Relaxed structures from a DFT study of Nb on Al's site at the top of the slip by [001] on (110) in RuAl (Pm-3m)

They can include metastable forms and reference structures, such as a clean host or a free molecule. Learned potentials proposed many of the starting structures, and made any amorphous part.

A guest at one site (Al59NbRu60, net moment 2.9 μB), relaxed in r2SCAN with the slip held:
120
Lattice="0 8.4377 0 -8.9495 0 0 -1.4916 0 21.4073" pbc="T T T"
Al -7.457 0 1.016
Al -4.48 0 1.014
Al -1.488 0 1.014
Ru -8.949 2.109 1.037
Ru -5.967 2.11 1.038
Ru -2.982 2.109 1.04
Al -7.458 4.219 1.012
Al -4.477 4.219 1.013
Al -1.49 4.219 1.013
Ru -8.949 6.329 1.037
Ru -5.967 6.328 1.038
Ru -2.982 6.329 1.04
Ru -8.947 0 3.118
Ru -5.969 0 3.118
Ru -2.983 0 3.108
Ru -8.948 4.219 3.114
Ru -5.968 4.219 3.114
Ru -2.983 4.219 3.111
Al -7.457 2.11 3.157
Al -4.48 2.11 3.156
Al -1.487 2.11 3.156
Al -7.457 6.328 3.157
Al -4.48 6.328 3.156
Al -1.487 6.328 3.156
Al -7.457 0 5.226
Al -4.473 0 5.208
Al -1.494 0 5.206
Al -7.457 4.219 5.214
Al -4.482 4.219 5.21
Al -1.486 4.219 5.209
Ru -8.944 2.103 5.272
Ru -5.971 2.102 5.272
Ru -2.984 2.108 5.253
Ru -8.944 6.335 5.272
Ru -5.971 6.336 5.272
Ru -2.984 6.329 5.253
Ru -2.983 0 7.319
Ru -8.952 4.219 7.327
Ru -5.963 4.219 7.33
Ru -2.983 4.219 7.304
Ru -8.941 0 7.362
Ru -5.975 0 7.366
Al -7.458 2.13 7.394
Al -4.462 2.113 7.365
Al -1.505 2.112 7.362
Al -7.458 6.307 7.394
Al -4.462 6.325 7.365
Al -1.505 6.326 7.362
Al -4.436 0 9.304
Al -1.527 0 9.303
Al -7.461 4.219 9.299
Al -4.429 4.219 9.282
Al -1.535 4.219 9.28
Nb -7.456 0 9.477
Ru -9.008 2.148 9.585
Ru -5.913 2.147 9.589
Ru -2.981 2.108 9.62
Ru -9.008 6.29 9.585
Ru -5.913 6.291 9.589
Ru -2.981 6.33 9.62
Ru -4.496 0 11.735
Ru -1.474 0 11.735
Ru -7.457 4.219 11.749
Ru -4.445 4.219 11.732
Ru -1.518 4.219 11.728
Ru -7.458 0 11.968
Al -8.966 2.123 12.049
Al -8.966 6.315 12.049
Al -5.95 2.124 12.051
Al -2.984 2.091 12.061
Al -5.95 6.314 12.051
Al -2.984 6.346 12.061
Al -8.99 0 14.022
Al -5.924 0 14.023
Al -2.983 0 13.97
Ru -7.459 2.112 14.022
Ru -4.471 2.116 14.03
Ru -1.496 2.116 14.03
Al -8.951 4.219 13.96
Al -5.965 4.219 13.958
Al -2.98 4.219 13.98
Ru -7.459 6.326 14.022
Ru -4.471 6.321 14.03
Ru -1.496 6.322 14.03
Ru -7.458 0 16.103
Ru -4.463 0 16.109
Ru -1.502 0 16.109
Al -8.949 2.108 16.136
Al -5.967 2.107 16.136
Al -2.983 2.115 16.142
Ru -7.457 4.219 16.083
Ru -4.481 4.219 16.091
Ru -1.487 4.219 16.094
Al -8.949 6.33 16.136
Al -5.967 6.331 16.136
Al -2.983 6.323 16.142
Al -8.95 0 18.206
Al -5.966 0 18.206
Al -2.984 0 18.216
Ru -7.458 2.109 18.239
Ru -4.476 2.111 18.243
Ru -1.49 2.111 18.242
Al -8.945 4.219 18.2
Al -5.969 4.219 18.2
Al -2.985 4.219 18.2
Ru -7.458 6.328 18.239
Ru -4.476 6.327 18.243
Ru -1.49 6.327 18.242
Ru -7.458 0 20.32
Ru -4.476 0 20.323
Ru -1.49 0 20.322
Al -8.948 2.109 20.343
Al -5.967 2.11 20.344
Al -2.983 2.109 20.343
Ru -7.459 4.219 20.317
Ru -4.476 4.219 20.319
Ru -1.492 4.219 20.316
Al -8.948 6.328 20.343
Al -5.967 6.328 20.344
Al -2.983 6.328 20.343

A guest at one site (Al59NbRu60, net moment 4.5 μB), relaxed in r2SCAN with the slip held:
120
Lattice="0 8.4377 0 -8.9495 0 0 -1.4916 0 21.4073" pbc="T T T"
Al -7.459 0 1.017
Ru -8.95 2.109 1.024
Ru -5.965 2.109 1.025
Ru -2.983 2.109 1.012
Al -7.459 4.219 1.017
Al -4.475 4.22 1.013
Al -1.491 4.22 1.013
Ru -8.948 6.328 1.036
Ru -5.966 6.328 1.037
Ru -2.983 6.328 1.036
Al -4.475 8.437 1.013
Al -1.491 8.437 1.013
Ru -8.952 0.004 3.119
Ru -5.964 0.004 3.119
Al -7.459 2.109 3.129
Al -4.453 2.109 3.118
Al -1.512 2.109 3.119
Ru -8.952 4.215 3.119
Ru -5.964 4.215 3.119
Ru -2.983 4.224 3.112
Ru -2.983 8.433 3.112
Al -7.458 6.328 3.154
Al -4.477 6.328 3.157
Al -1.488 6.328 3.156
Ru -8.97 2.109 5.23
Ru -5.945 2.109 5.228
Al -7.458 4.232 5.212
Al -4.466 4.226 5.219
Al -1.501 4.226 5.219
Al -7.458 8.424 5.212
Al -4.466 8.43 5.219
Al -1.501 8.43 5.219
Ru -2.983 2.109 5.258
Ru -8.952 6.328 5.27
Ru -5.964 6.328 5.271
Ru -2.983 6.328 5.261
Ru -2.983 0.003 7.341
Nb -7.456 2.109 7.345
Ru -8.963 4.244 7.347
Ru -5.952 4.245 7.347
Ru -2.983 4.216 7.341
Ru -8.963 8.412 7.347
Ru -5.952 8.412 7.347
Al -4.459 2.109 7.387
Al -1.509 2.109 7.387
Al -7.459 6.328 7.388
Al -4.444 6.328 7.388
Al -1.524 6.328 7.387
Al -1.505 -0.001 9.32
Al -7.459 4.232 9.333
Al -4.459 4.221 9.321
Al -1.505 4.22 9.32
Al -7.459 8.424 9.333
Al -4.459 8.435 9.321
Ru -8.974 2.109 9.625
Ru -5.939 2.109 9.627
Ru -2.984 2.109 9.625
Ru -8.961 6.328 9.613
Ru -5.962 6.328 9.614
Ru -2.981 6.328 9.624
Ru -7.454 0 11.765
Ru -4.467 0 11.761
Ru -7.454 4.219 11.765
Ru -4.467 4.219 11.761
Ru -1.502 4.22 11.759
Ru -1.502 8.437 11.759
Al -8.952 2.109 12.07
Al -5.966 2.109 12.071
Al -2.983 2.109 12.067
Al -8.953 6.328 12.063
Al -5.963 6.328 12.064
Al -2.984 6.328 12.068
Al -5.965 -0.001 13.981
Al -2.982 0.001 13.986
Ru -7.459 2.109 14.033
Ru -4.475 2.109 14.033
Ru -1.492 2.109 14.034
Al -8.95 4.22 13.978
Al -5.965 4.22 13.981
Al -2.982 4.218 13.986
Ru -7.459 6.328 14.029
Ru -4.475 6.328 14.034
Ru -1.493 6.328 14.033
Al -8.95 8.436 13.978
Ru -7.458 0 16.095
Ru -1.489 0 16.097
Al -8.949 2.109 16.139
Al -5.967 2.109 16.138
Al -2.983 2.109 16.139
Ru -7.458 4.219 16.095
Ru -4.476 4.22 16.098
Ru -1.489 4.219 16.097
Al -8.949 6.328 16.139
Al -5.968 6.328 16.14
Al -2.983 6.328 16.143
Ru -4.476 8.437 16.098
Al -8.949 0 18.203
Al -5.968 0 18.203
Al -2.982 0 18.201
Ru -7.458 2.109 18.237
Ru -4.475 2.109 18.237
Ru -1.49 2.109 18.237
Al -8.949 4.219 18.203
Al -5.968 4.219 18.203
Al -2.982 4.219 18.201
Ru -7.459 6.328 18.242
Ru -4.476 6.328 18.243
Ru -1.491 6.328 18.242
Ru -7.459 -0.001 20.318
Ru -4.475 -0.001 20.316
Ru -1.492 -0.001 20.317
Al -8.949 2.109 20.336
Al -5.97 2.109 20.33
Al -2.979 2.109 20.33
Ru -7.459 4.219 20.318
Ru -4.475 4.219 20.316
Ru -1.492 4.219 20.317
Al -8.949 6.328 20.343
Al -5.967 6.328 20.344
Al -2.982 6.328 20.344

A guest at one site (Al59NbRu60, net moment 4.9 μB), relaxed in r2SCAN with the slip held:
120
Lattice="0 8.4377 0 -8.9495 0 0 -1.4916 0 21.4073" pbc="T T T"
Al -7.459 0 0.999
Al -4.455 0 0.983
Al -1.512 0 0.985
Ru -8.951 2.106 1.033
Ru -5.964 2.106 1.033
Ru -2.983 2.113 1.025
Al -7.459 4.219 1.016
Al -4.478 4.219 1.015
Al -1.489 4.219 1.014
Ru -8.951 6.332 1.033
Ru -5.964 6.332 1.033
Ru -2.983 6.325 1.025
Ru -8.973 0 3.087
Ru -5.942 0 3.086
Ru -2.985 0 3.117
Al -7.458 2.127 3.138
Al -4.461 2.117 3.144
Al -1.505 2.116 3.144
Ru -8.956 4.219 3.126
Ru -5.961 4.219 3.125
Ru -2.982 4.219 3.113
Al -7.458 6.311 3.138
Al -4.461 6.32 3.144
Al -1.505 6.322 3.144
Nb -7.457 0 5.215
Al -4.467 0 5.231
Al -1.5 0 5.229
Al -7.458 4.219 5.224
Al -4.439 4.219 5.228
Al -1.527 4.219 5.229
Ru -8.973 2.134 5.265
Ru -5.943 2.133 5.265
Ru -2.983 2.099 5.271
Ru -8.973 6.304 5.265
Ru -5.943 6.304 5.265
Ru -2.983 6.339 5.271
Ru -8.949 4.219 7.338
Ru -5.964 4.219 7.336
Ru -8.967 0 7.378
Ru -5.948 0 7.379
Ru -2.981 0 7.352
Al -7.459 2.118 7.399
Al -4.467 2.114 7.402
Al -1.501 2.115 7.402
Ru -2.983 4.219 7.352
Al -7.459 6.32 7.399
Al -4.467 6.324 7.402
Al -1.501 6.322 7.402
Al -7.458 0 9.332
Al -4.451 0 9.339
Al -1.514 0 9.341
Al -7.455 4.219 9.307
Al -4.485 4.219 9.311
Al -1.482 4.219 9.311
Ru -8.95 2.107 9.621
Ru -5.967 2.105 9.621
Ru -2.984 2.12 9.624
Ru -8.95 6.331 9.621
Ru -5.967 6.333 9.621
Ru -2.984 6.318 9.624
Ru -7.461 4.219 11.748
Ru -7.453 0 11.766
Ru -4.48 0 11.77
Ru -1.486 0 11.769
Ru -4.469 4.219 11.753
Ru -1.497 4.219 11.753
Al -8.949 2.111 12.062
Al -5.967 2.113 12.062
Al -2.984 2.107 12.065
Al -8.949 6.326 12.062
Al -5.967 6.324 12.062
Al -2.984 6.33 12.065
Al -8.947 0 13.981
Al -5.967 0 13.982
Al -2.982 0 13.98
Ru -7.459 2.111 14.028
Ru -4.476 2.11 14.029
Ru -1.491 2.111 14.029
Al -8.95 4.219 13.973
Al -5.964 4.219 13.975
Al -2.983 4.219 13.978
Ru -7.459 6.326 14.028
Ru -4.476 6.328 14.029
Ru -1.491 6.327 14.029
Ru -7.458 0 16.093
Ru -4.475 0 16.092
Ru -1.49 0 16.092
Al -8.949 2.108 16.136
Al -5.967 2.11 16.136
Al -2.983 2.11 16.135
Ru -7.459 4.219 16.091
Ru -4.475 4.219 16.094
Ru -1.49 4.219 16.093
Al -8.949 6.329 16.136
Al -5.967 6.328 16.136
Al -2.983 6.328 16.135
Al -8.949 0 18.196
Al -5.971 0 18.191
Al -2.979 0 18.191
Ru -7.458 2.11 18.237
Ru -4.474 2.11 18.237
Ru -1.491 2.11 18.237
Al -8.949 4.219 18.198
Al -5.968 4.219 18.199
Al -2.982 4.219 18.2
Ru -7.458 6.328 18.237
Ru -4.474 6.328 18.237
Ru -1.491 6.328 18.237
Ru -7.458 0 20.308
Ru -4.475 0 20.295
Ru -1.493 0 20.308
Al -8.949 2.108 20.341
Al -5.968 2.111 20.337
Al -2.981 2.112 20.337
Ru -7.46 4.219 20.314
Ru -4.476 4.219 20.313
Ru -1.489 4.219 20.314
Al -8.949 6.329 20.341
Al -5.968 6.327 20.337
Al -2.981 6.326 20.337

A guest at one site (Al59NbRu60, net moment 4.8 μB), relaxed in r2SCAN with the slip held:
120
Lattice="0 8.4377 0 -8.9495 0 0 -1.4916 0 21.4073" pbc="T T T"
Ru -8.977 2.109 1
Ru -5.937 2.109 0.999
Ru -2.983 2.109 1.029
Al -7.458 4.226 1.008
Al -4.464 4.228 1.005
Al -1.503 4.227 1.004
Ru -8.949 6.328 1.043
Ru -5.966 6.328 1.042
Ru -2.983 6.328 1.031
Al -7.458 8.43 1.008
Al -4.464 8.429 1.005
Al -1.503 8.43 1.004
Ru -2.983 0.009 3.122
Nb -7.458 2.109 3.149
Ru -8.975 4.246 3.125
Ru -5.941 4.246 3.125
Ru -2.983 4.21 3.122
Ru -8.975 8.41 3.125
Ru -5.941 8.411 3.125
Al -4.466 2.109 3.159
Al -1.5 2.109 3.159
Al -7.457 6.328 3.162
Al -4.439 6.328 3.16
Al -1.527 6.328 3.16
Al -7.458 4.235 5.243
Al -4.461 4.225 5.242
Al -1.505 4.226 5.241
Al -7.458 8.422 5.243
Al -4.461 8.432 5.242
Al -1.505 8.431 5.241
Ru -8.972 2.109 5.3
Ru -5.945 2.109 5.3
Ru -2.982 2.109 5.278
Ru -8.954 6.328 5.268
Ru -5.961 6.328 5.269
Ru -2.984 6.328 5.28
Ru -8.951 0.005 7.344
Ru -5.964 0.005 7.344
Ru -8.951 4.214 7.344
Ru -5.964 4.214 7.344
Al -7.459 2.109 7.404
Al -4.459 2.109 7.421
Al -1.509 2.109 7.421
Ru -2.982 4.223 7.355
Al -7.458 6.328 7.389
Al -4.48 6.328 7.393
Al -1.488 6.328 7.392
Ru -2.982 8.433 7.355
Al -7.458 0.001 9.308
Al -7.458 4.218 9.308
Al -4.478 4.221 9.316
Al -1.488 4.222 9.316
Al -4.478 8.436 9.316
Al -1.488 8.435 9.316
Ru -8.95 2.109 9.622
Ru -5.969 2.109 9.624
Ru -2.983 2.109 9.629
Ru -8.942 6.328 9.619
Ru -5.972 6.328 9.619
Ru -2.984 6.328 9.621
Ru -7.458 -0.001 11.75
Ru -7.458 4.219 11.75
Ru -4.475 0 11.754
Ru -1.49 0 11.754
Ru -4.475 4.219 11.754
Ru -1.49 4.218 11.754
Al -8.949 2.109 12.059
Al -5.967 2.109 12.059
Al -2.983 2.109 12.064
Al -8.95 6.328 12.059
Al -5.967 6.328 12.059
Al -2.983 6.328 12.061
Al -8.948 0 13.973
Al -5.967 0 13.972
Al -2.982 0 13.973
Ru -7.459 2.109 14.023
Ru -4.476 2.109 14.024
Ru -1.49 2.109 14.024
Al -8.948 4.219 13.973
Al -5.967 4.219 13.972
Al -2.982 4.219 13.973
Ru -7.459 6.328 14.026
Ru -4.476 6.328 14.026
Ru -1.492 6.328 14.026
Ru -4.475 -0.001 16.089
Ru -1.491 0 16.09
Al -8.949 2.109 16.129
Al -5.971 2.109 16.125
Al -2.98 2.109 16.124
Ru -7.458 4.22 16.089
Ru -4.475 4.22 16.089
Ru -1.491 4.219 16.09
Al -8.95 6.328 16.133
Al -5.967 6.328 16.135
Al -2.982 6.328 16.135
Ru -7.458 8.437 16.089
Al -8.949 0.001 18.198
Ru -7.457 2.109 18.226
Ru -4.474 2.109 18.215
Ru -1.492 2.109 18.226
Al -8.949 4.217 18.198
Al -5.968 4.22 18.195
Al -2.982 4.221 18.196
Ru -7.46 6.328 18.236
Ru -4.475 6.328 18.237
Ru -1.49 6.328 18.237
Al -5.968 8.436 18.195
Al -2.982 8.436 18.196
Ru -7.458 0.003 20.313
Ru -1.492 0.002 20.313
Al -8.949 2.109 20.324
Al -5.948 2.109 20.306
Al -3.001 2.109 20.307
Ru -7.458 4.216 20.313
Ru -4.475 4.223 20.306
Ru -1.492 4.217 20.313
Al -8.949 6.328 20.342
Al -5.97 6.328 20.342
Al -2.98 6.328 20.343
Ru -4.475 8.433 20.306

A guest at one site (Al59NbRu60, net moment 4.7 μB), relaxed in r2SCAN with the slip held:
120
Lattice="0 8.4377 0 -8.9495 0 0 -1.4916 0 21.4073" pbc="T T T"
Nb -7.458 0 1.029
Al -4.466 0 1.017
Al -1.501 0 1.016
Ru -8.975 2.136 1.04
Ru -5.941 2.137 1.038
Ru -2.983 2.101 1.04
Al -7.458 4.219 1.018
Al -4.441 4.219 1.019
Al -1.526 4.219 1.017
Ru -8.975 6.301 1.04
Ru -5.941 6.301 1.038
Ru -2.983 6.337 1.04
Ru -2.982 0 3.128
Ru -8.95 4.219 3.12
Ru -5.966 4.219 3.121
Ru -2.982 4.219 3.131
Ru -8.979 0 3.164
Ru -5.938 0 3.163
Al -7.458 2.118 3.17
Al -4.463 2.118 3.172
Al -1.503 2.119 3.173
Al -7.458 6.32 3.17
Al -4.463 6.319 3.172
Al -1.503 6.319 3.173
Al -7.458 0 5.247
Al -7.457 4.219 5.232
Al -4.477 4.219 5.228
Al -1.489 4.219 5.228
Al -4.453 0 5.263
Al -1.512 0 5.264
Ru -8.95 2.107 5.274
Ru -5.966 2.106 5.274
Ru -2.984 2.114 5.281
Ru -8.95 6.331 5.274
Ru -5.966 6.332 5.274
Ru -2.984 6.324 5.281
Ru -8.95 4.219 7.341
Ru -5.965 4.219 7.341
Ru -2.982 4.219 7.343
Ru -8.949 0 7.351
Ru -5.966 0 7.351
Ru -2.983 0 7.362
Al -7.458 2.11 7.39
Al -4.476 2.11 7.394
Al -1.492 2.109 7.395
Al -7.458 6.328 7.39
Al -4.476 6.328 7.394
Al -1.492 6.328 7.395
Al -7.458 0 9.313
Al -4.478 0 9.318
Al -1.488 0 9.317
Al -7.458 4.219 9.306
Al -4.475 4.219 9.307
Al -1.491 4.219 9.308
Ru -8.948 2.11 9.616
Ru -5.967 2.111 9.617
Ru -2.984 2.111 9.618
Ru -8.948 6.327 9.616
Ru -5.967 6.327 9.617
Ru -2.984 6.327 9.618
Ru -7.457 0 11.75
Ru -7.458 4.219 11.746
Ru -4.474 4.219 11.747
Ru -1.493 4.219 11.748
Ru -4.477 0 11.752
Ru -1.488 0 11.752
Al -8.95 2.11 12.055
Al -5.967 2.111 12.056
Al -2.983 2.109 12.056
Al -8.95 6.327 12.055
Al -5.967 6.327 12.056
Al -2.983 6.329 12.056
Al -8.948 0 13.969
Al -5.97 0 13.965
Al -2.979 0 13.963
Ru -7.459 2.111 14.021
Ru -4.475 2.11 14.022
Ru -1.492 2.11 14.021
Al -8.95 4.219 13.968
Al -5.966 4.219 13.97
Al -2.981 4.219 13.971
Ru -7.459 6.327 14.021
Ru -4.475 6.328 14.022
Ru -1.492 6.328 14.021
Ru -7.458 0 16.081
Ru -4.474 0 16.071
Ru -1.492 0 16.081
Al -8.95 2.108 16.132
Al -5.968 2.111 16.129
Al -2.981 2.111 16.129
Ru -7.459 4.219 16.087
Ru -4.475 4.219 16.086
Ru -1.49 4.219 16.087
Al -8.95 6.329 16.132
Al -5.968 6.327 16.129
Al -2.981 6.326 16.129
Al -8.95 0 18.184
Al -5.952 0 18.167
Al -2.997 0 18.169
Ru -7.457 2.108 18.234
Ru -4.475 2.112 18.226
Ru -1.492 2.108 18.234
Al -8.949 4.219 18.198
Al -5.969 4.219 18.198
Al -2.981 4.219 18.198
Ru -7.457 6.33 18.234
Ru -4.475 6.326 18.226
Ru -1.492 6.33 18.234
Ru -7.434 0 20.286
Ru -4.477 0 20.31
Ru -1.514 0 20.288
Al -8.949 2.123 20.329
Al -5.954 2.117 20.329
Al -2.995 2.116 20.329
Ru -7.454 4.219 20.321
Ru -4.476 4.219 20.309
Ru -1.497 4.219 20.321
Al -8.949 6.315 20.329
Al -5.954 6.321 20.329
Al -2.995 6.322 20.329
